Relaxed structures from a DFT study of a free-standing (011) film of 12 cation layers cut from non-polar orthorhombic (Pbcn) HfO2; indexed on a 4.9 × 5.7 × 5.2 Å cell, bare

They can include metastable forms, forms that only their symmetry keeps from distorting, and reference structures, such as a clean host or a free molecule. Many lattices were held, and may come from another functional. Learned potentials proposed many of the starting structures, and made any amorphous part.

A film (24 Hf and 48 O atoms), relaxed in r2SCAN+rVV10:
72
Lattice="4.8995 0 0 0 7.7247 0 0 0 36.6" pbc="T T F"
O 0.591 7.492 6.979
O 3.593 2.804 7.537
O 1.32 4.436 7.802
Hf 4.664 1.266 8.015
Hf 0.078 5.913 8.052
O 3.481 7.427 8.483
O 1.379 1.666 9.093
Hf 2.469 3.488 9.067
O 3.8 4.947 9.53
O 1 6.504 9.748
Hf 2.435 0.188 10.103
O 3.758 1.87 10.136
O 1.163 3.759 10.835
Hf 0 5.473 11.294
O 3.576 7.024 11.541
O 1.378 0.783 11.798
Hf 0.054 2.313 11.78
O 3.805 4.039 12.266
O 1.355 5.85 12.789
O 3.821 1.449 13.345
Hf 2.498 7.64 13.316
O 1.112 2.867 13.597
Hf 2.444 4.375 13.755
O 3.572 6.146 14.224
O 1.114 0.214 14.765
Hf 4.89 2.027 15.116
O 3.543 3.531 15.307
O 1.34 4.961 15.523
Hf 0.004 6.473 15.721
O 3.759 0.561 16.072
O 1.32 2.329 16.637
Hf 2.441 4.122 17.067
O 3.779 5.643 17.245
O 1.089 7.066 17.472
Hf 2.43 0.866 17.587
O 3.543 2.66 18.038
O 1.094 4.434 18.564
Hf 4.882 6.228 19.016
O 3.539 0.027 19.129
O 1.33 1.451 19.359
Hf 4.89 2.972 19.534
O 3.771 4.766 19.966
O 1.31 6.533 20.531
Hf 2.457 0.621 20.88
O 3.792 2.133 21.08
O 1.096 3.562 21.294
Hf 2.442 5.067 21.488
O 3.567 6.88 21.837
O 1.126 0.948 22.377
Hf 0 2.719 22.848
O 3.567 4.227 23.004
O 1.375 5.644 23.258
Hf 0.051 7.178 23.284
O 3.811 1.244 23.813
O 1.36 3.054 24.337
Hf 2.511 4.78 24.821
O 3.832 6.313 24.804
O 1.132 0.07 25.059
Hf 2.455 1.62 25.308
O 3.62 3.333 25.765
O 1.316 5.224 26.466
Hf 4.892 6.906 26.499
O 3.455 0.588 26.855
O 1.358 2.147 27.073
Hf 0.026 3.605 27.533
O 3.835 5.428 27.505
O 1.035 7.392 28.12
Hf 2.535 1.18 28.551
Hf 2.22 5.827 28.583
O 3.775 2.659 28.798
O 1.15 4.29 29.063
O 3.048 7.325 29.621

A film (24 Hf and 48 O atoms), relaxed in r2SCAN+rVV10:
72
Lattice="4.8995 0 0 0 7.7247 0 0 0 36.8" pbc="T T F"
O 1.052 2.346 6.978
O 3.822 5.117 7.363
Hf 2.46 3.677 7.468
O 0.974 7.247 7.966
Hf 0.234 1.267 8.456
O 3.504 2.611 8.691
Hf 4.826 5.87 8.907
O 1.431 4.34 8.98
O 3.753 7.588 9.414
O 1.353 1.628 10.037
Hf 2.509 3.4 10.57
O 3.82 4.913 10.559
O 1.103 6.375 10.792
Hf 2.474 0.113 10.949
O 3.578 1.92 11.444
O 1.123 3.706 11.97
Hf 0.014 5.527 12.304
O 3.554 7.02 12.509
O 1.351 0.736 12.736
Hf 0.01 2.237 12.943
O 3.77 4.057 13.283
O 1.334 5.815 13.841
Hf 2.442 7.614 14.27
O 3.788 1.408 14.459
O 1.101 2.844 14.68
Hf 2.453 4.364 14.807
O 3.553 6.159 15.251
O 1.104 0.2 15.772
Hf 4.897 2.003 16.225
O 3.556 3.525 16.355
O 1.343 4.948 16.58
Hf 0 6.463 16.745
O 3.793 0.542 17.184
O 1.343 2.304 17.715
Hf 2.455 4.116 18.115
O 3.798 5.63 18.294
O 1.112 7.056 18.507
Hf 2.455 0.844 18.686
O 3.568 2.656 19.086
O 1.117 4.419 19.616
Hf 0.011 6.222 20.055
O 3.567 0.012 20.221
O 1.355 1.435 20.445
Hf 0.013 2.958 20.576
O 3.806 4.761 21.028
O 1.357 6.526 21.55
Hf 2.457 0.597 21.994
O 3.809 2.117 22.12
O 1.122 3.552 22.342
Hf 2.468 5.071 22.53
O 3.576 6.869 22.959
O 1.139 0.903 23.518
Hf 4.899 2.724 23.858
O 3.559 4.225 24.065
O 1.356 5.665 24.291
Hf 4.896 7.158 24.496
O 3.785 1.254 24.83
O 1.331 3.041 25.357
Hf 2.435 4.848 25.852
O 3.806 6.31 26.008
O 1.088 0.047 26.242
Hf 2.399 1.561 26.23
O 3.556 3.332 26.762
O 1.155 5.098 27.386
O 3.477 0.621 27.82
Hf 0.081 6.815 27.893
O 1.403 2.349 28.109
Hf 4.674 3.694 28.344
O 3.933 5.438 28.833
Hf 2.447 1.284 29.332
O 1.086 7.569 29.437
O 3.855 2.616 29.822
